Relaxed structures from a DFT study of Mg on Si's site next to O on N's site in Si3N4 (P63/m)

They can include metastable forms, forms that only their symmetry keeps from distorting, and reference structures, such as a clean host or a free molecule. Many lattices were held, and may come from another functional. Learned potentials proposed many of the starting structures, and made any amorphous part.

A supercell with the defect (1 Mg, 47 N, 1 O and 35 Si atoms, charge -1), relaxed in r2SCAN:
84
Lattice="3.8027 -6.5865 -5.8122 3.8027 6.5865 -5.8122 7.6055 0 5.8122" pbc="T T T"
N 6.213 -1.984 -9.431
N 6.601 2.181 -9.439
N 10.075 -0.09 -9.254
Si 5.391 -1.529 -7.989
Si 10.02 -1.127 -7.976
N 5.232 0.203 -7.989
Si 7.401 2.706 -7.985
Si 7.825 -2.649 -6.539
N 6.229 -1.96 -6.533
N 10.008 -0.218 -6.492
Si 5.183 1.16 -6.542
Si 9.83 1.496 -6.545
N 6.599 2.184 -6.531
N 5.196 -4.607 -5.084
Si 3.615 -3.917 -5.086
N 3.801 -2.193 -5.086
N 11.408 -2.204 -5.079
N 8.621 -2.148 -5.078
Si 5.391 -1.515 -5.086
Si 13.011 -1.538 -5.084
Si 10.035 -1.158 -5.064
N 5.221 0.213 -5.088
N 12.841 0.195 -5.083
N 9.002 1.92 -5.078
Si 7.431 2.603 -5.085
O 7.792 4.249 -5.091
N 4.745 4.304 -5.083
Mg 6.265 5.5 -5.089
Si 6.023 -5.049 -3.598
N 7.617 -4.356 -3.637
N 10.377 -4.425 -3.643
Si 7.817 -2.658 -3.638
N 6.229 -1.958 -3.634
N 10.015 -0.213 -3.613
Si 12.812 1.147 -3.632
Si 5.18 1.162 -3.633
Si 9.834 1.503 -3.622
N 3.792 2.168 -3.594
N 6.599 2.181 -3.641
N 11.422 2.18 -3.643
Si 4.009 3.901 -3.648
N 10.051 4.607 -3.628
Si 11.189 -3.905 -2.192
N 3.794 -2.168 -2.165
N 8.624 -2.175 -2.182
N 11.395 -2.188 -2.169
Si 5.39 -1.511 -2.184
Si 10.022 -1.157 -2.173
Si 2.4 -1.113 -2.203
N 5.252 0.212 -2.186
N 8.976 1.962 -2.186
Si 7.392 2.675 -2.175
N 4.82 4.415 -2.177
N 7.6 4.387 -2.203
Si 9.192 5.061 -2.178
N 5.188 -4.538 -2.145
N 2.456 -0.085 -0.919
Si 2.22 1.545 -0.763
N 11.398 2.168 -0.769
Si 9.007 -5.444 -0.725
N 7.618 -4.411 -0.734
N 10.396 -4.407 -0.727
Si 7.828 -2.699 -0.737
N 6.252 -1.968 -0.738
N 9.981 -0.212 -0.733
Si 5.152 1.155 -0.731
Si 9.813 1.513 -0.732
N 3.814 2.235 -0.708
N 6.582 2.161 -0.725
Si 11.616 3.899 -0.705
N 10.012 4.592 -0.739
N 8.624 -2.202 0.717
Si 5.472 -1.533 0.724
Si 10.014 -1.165 0.708
N 5.174 0.169 0.724
N 8.98 1.974 0.715
Si 7.392 2.667 0.724
N 9.96 -0.212 2.123
Si 7.837 -2.692 2.189
Si 5.152 1.148 2.183
Si 9.807 1.513 2.178
N 8.629 -2.193 3.632
N 5.246 0.201 3.635
N 8.976 2.044 3.602

A supercell with the defect (1 Mg, 47 N, 1 O and 35 Si atoms, charge -1), relaxed in HSE06:
84
Lattice="3.8027 -6.5865 -5.8122 3.8027 6.5865 -5.8122 7.6055 0 5.8122" pbc="T T T"
N 6.213 -1.985 -9.432
N 6.599 2.18 -9.441
N 10.079 -0.085 -9.251
Si 5.39 -1.53 -7.99
Si 10.021 -1.125 -7.975
N 5.23 0.202 -7.989
Si 7.398 2.707 -7.987
Si 7.827 -2.649 -6.539
N 6.23 -1.961 -6.534
N 10.007 -0.218 -6.492
Si 5.182 1.159 -6.542
Si 9.83 1.497 -6.545
N 6.598 2.183 -6.532
N 5.195 -4.607 -5.083
Si 3.614 -3.918 -5.087
N 3.801 -2.194 -5.087
N 11.409 -2.205 -5.079
N 8.623 -2.148 -5.077
Si 5.391 -1.516 -5.087
Si 13.011 -1.54 -5.084
Si 10.036 -1.158 -5.064
N 5.22 0.212 -5.087
N 12.839 0.194 -5.083
N 9.003 1.919 -5.078
Si 7.431 2.603 -5.085
O 7.793 4.247 -5.09
N 4.742 4.307 -5.083
Mg 6.263 5.504 -5.088
Si 6.024 -5.045 -3.596
N 7.617 -4.355 -3.636
N 10.376 -4.425 -3.644
Si 7.819 -2.658 -3.638
N 6.23 -1.959 -3.635
N 10.014 -0.212 -3.614
Si 12.81 1.145 -3.631
Si 5.179 1.16 -3.632
Si 9.834 1.505 -3.622
N 3.792 2.168 -3.592
N 6.598 2.18 -3.642
N 11.422 2.18 -3.642
Si 4.009 3.9 -3.647
N 10.051 4.605 -3.629
Si 11.187 -3.904 -2.193
N 3.793 -2.168 -2.166
N 8.624 -2.174 -2.18
N 11.394 -2.189 -2.17
Si 5.39 -1.513 -2.185
Si 10.023 -1.156 -2.173
Si 2.402 -1.111 -2.204
N 5.252 0.211 -2.186
N 8.975 1.963 -2.186
Si 7.39 2.675 -2.176
N 4.821 4.416 -2.177
N 7.599 4.387 -2.204
Si 9.191 5.059 -2.179
N 5.186 -4.538 -2.143
N 2.461 -0.081 -0.922
Si 2.221 1.548 -0.763
N 11.398 2.168 -0.77
Si 9.006 -5.445 -0.725
N 7.618 -4.411 -0.734
N 10.395 -4.407 -0.728
Si 7.829 -2.7 -0.736
N 6.252 -1.971 -0.739
N 9.982 -0.211 -0.734
Si 5.15 1.153 -0.731
Si 9.813 1.514 -0.731
N 3.815 2.236 -0.706
N 6.581 2.16 -0.726
Si 11.616 3.898 -0.705
N 10.012 4.591 -0.74
N 8.624 -2.201 0.718
Si 5.471 -1.536 0.723
Si 10.016 -1.164 0.707
N 5.177 0.168 0.725
N 8.979 1.973 0.716
Si 7.39 2.666 0.723
N 9.963 -0.211 2.122
Si 7.838 -2.692 2.19
Si 5.15 1.147 2.184
Si 9.807 1.514 2.18
N 8.63 -2.192 3.634
N 5.245 0.2 3.636
N 8.975 2.044 3.603

A supercell with the defect (1 Mg, 47 N, 1 O and 35 Si atoms, charge -1), relaxed in PBEsol:
84
Lattice="3.8027 -6.5865 -5.8122 3.8027 6.5865 -5.8122 7.6055 0 5.8122" pbc="T T T"
N 6.227 -1.995 -9.432
N 6.584 2.177 -9.441
N 10.092 -0.073 -9.254
Si 5.396 -1.546 -7.99
Si 10.032 -1.116 -7.974
Si 7.381 2.709 -7.987
Si 7.842 -2.648 -6.538
N 6.238 -1.97 -6.533
N 10.015 -0.205 -6.492
Si 5.173 1.146 -6.543
Si 9.822 1.51 -6.547
N 6.584 2.178 -6.534
N 5.185 -4.597 -5.085
Si 3.597 -3.915 -5.087
N 3.799 -2.193 -5.085
N 11.41 -2.206 -5.077
N 8.635 -2.14 -5.078
Si 13.019 -1.555 -5.083
Si 5.396 -1.53 -5.086
Si 10.047 -1.145 -5.062
N 5.215 0.199 -5.088
N 12.836 0.18 -5.083
N 8.991 1.928 -5.079
Si 7.412 2.605 -5.085
N 4.777 4.304 -5.083
O 7.785 4.25 -5.091
Mg 6.283 5.52 -5.09
Si 6.016 -5.03 -3.599
N 7.615 -4.353 -3.639
N 10.36 -4.43 -3.643
Si 7.833 -2.657 -3.639
N 6.237 -1.969 -3.634
N 10.022 -0.198 -3.612
Si 5.171 1.148 -3.632
Si 12.8 1.132 -3.632
Si 9.826 1.52 -3.622
N 3.793 2.17 -3.59
N 6.584 2.177 -3.639
N 11.421 2.18 -3.645
Si 4.03 3.899 -3.646
N 10.059 4.593 -3.627
Si 11.169 -3.902 -2.194
N 3.791 -2.167 -2.165
N 8.637 -2.17 -2.182
N 11.394 -2.188 -2.169
Si 5.395 -1.528 -2.185
Si 2.408 -1.1 -2.205
Si 10.032 -1.143 -2.172
N 5.251 0.198 -2.187
N 12.832 0.187 -2.178
N 8.966 1.974 -2.186
Si 7.374 2.675 -2.172
N 4.836 4.418 -2.177
N 7.6 4.386 -2.202
Si 9.198 5.044 -2.177
N 5.178 -4.524 -2.146
N 2.472 -0.067 -0.92
Si 2.213 1.566 -0.764
N 11.399 2.17 -0.771
Si 8.996 -5.458 -0.725
N 7.617 -4.412 -0.737
N 10.379 -4.409 -0.727
Si 7.843 -2.702 -0.738
N 6.26 -1.981 -0.739
N 9.985 -0.197 -0.733
Si 5.136 1.139 -0.732
Si 9.807 1.531 -0.731
N 3.814 2.239 -0.704
N 6.565 2.155 -0.723
Si 11.636 3.897 -0.705
N 10.025 4.58 -0.737
N 8.636 -2.2 0.716
Si 5.476 -1.548 0.724
Si 10.022 -1.152 0.706
N 5.166 0.154 0.724
N 8.971 1.986 0.716
Si 7.374 2.667 0.725
N 9.961 -0.198 2.121
Si 7.853 -2.695 2.188
Si 5.136 1.132 2.183
Si 9.801 1.529 2.179
N 8.643 -2.191 3.633
N 5.246 0.186 3.636
N 8.966 2.059 3.602

A supercell with the defect (1 Mg, 47 N, 1 O and 35 Si atoms, charge -1), relaxed in RPBE:
84
Lattice="3.8027 -6.5865 -5.8122 3.8027 6.5865 -5.8122 7.6055 0 5.8122" pbc="T T T"
N 6.227 -1.99 -9.432
N 6.589 2.175 -9.44
N 10.085 -0.077 -9.255
Si 5.397 -1.542 -7.99
Si 10.029 -1.117 -7.975
N 5.231 0.19 -7.99
Si 7.384 2.708 -7.986
Si 7.839 -2.646 -6.539
N 6.238 -1.965 -6.533
N 10.011 -0.208 -6.492
Si 5.175 1.147 -6.543
Si 9.822 1.506 -6.547
N 6.587 2.176 -6.533
N 5.184 -4.604 -5.084
Si 3.6 -3.918 -5.087
N 3.799 -2.194 -5.085
N 11.409 -2.206 -5.078
N 8.63 -2.138 -5.078
Si 13.019 -1.552 -5.083
Si 5.396 -1.527 -5.086
Si 10.044 -1.147 -5.062
N 5.219 0.201 -5.088
N 12.841 0.182 -5.083
N 8.991 1.92 -5.079
Si 7.415 2.601 -5.085
O 7.787 4.249 -5.091
N 4.773 4.311 -5.083
Mg 6.281 5.52 -5.09
Si 6.016 -5.034 -3.598
N 7.615 -4.353 -3.639
N 10.364 -4.434 -3.643
Si 7.83 -2.655 -3.639
N 6.237 -1.964 -3.634
N 10.018 -0.201 -3.612
Si 5.173 1.15 -3.632
Si 12.803 1.134 -3.632
Si 9.827 1.516 -3.622
N 3.792 2.17 -3.592
N 6.587 2.175 -3.639
N 11.421 2.179 -3.645
Si 4.027 3.901 -3.649
N 10.061 4.6 -3.627
Si 11.171 -3.904 -2.194
N 3.791 -2.166 -2.164
N 8.634 -2.169 -2.182
N 11.394 -2.188 -2.169
Si 5.395 -1.524 -2.185
Si 2.405 -1.101 -2.205
Si 10.029 -1.144 -2.172
N 5.255 0.2 -2.186
N 8.965 1.969 -2.186
Si 7.376 2.674 -2.173
N 4.831 4.421 -2.178
N 7.6 4.386 -2.203
Si 9.198 5.047 -2.177
N 5.178 -4.528 -2.145
N 2.464 -0.071 -0.919
Si 2.212 1.561 -0.764
N 11.399 2.17 -0.77
Si 8.999 -5.457 -0.725
N 7.617 -4.413 -0.736
N 10.384 -4.411 -0.727
Si 7.841 -2.701 -0.737
N 6.262 -1.974 -0.739
N 9.98 -0.199 -0.733
Si 5.138 1.141 -0.732
Si 9.807 1.527 -0.731
N 3.813 2.239 -0.705
N 6.569 2.152 -0.723
Si 11.634 3.899 -0.703
N 10.025 4.585 -0.738
N 8.633 -2.199 0.717
Si 5.479 -1.545 0.724
Si 10.02 -1.154 0.707
N 5.166 0.156 0.724
N 8.971 1.982 0.716
Si 7.376 2.665 0.725
N 9.955 -0.2 2.121
Si 7.851 -2.694 2.189
Si 5.138 1.134 2.183
Si 9.801 1.526 2.179
N 8.64 -2.189 3.634
N 5.251 0.188 3.636
N 8.967 2.056 3.602
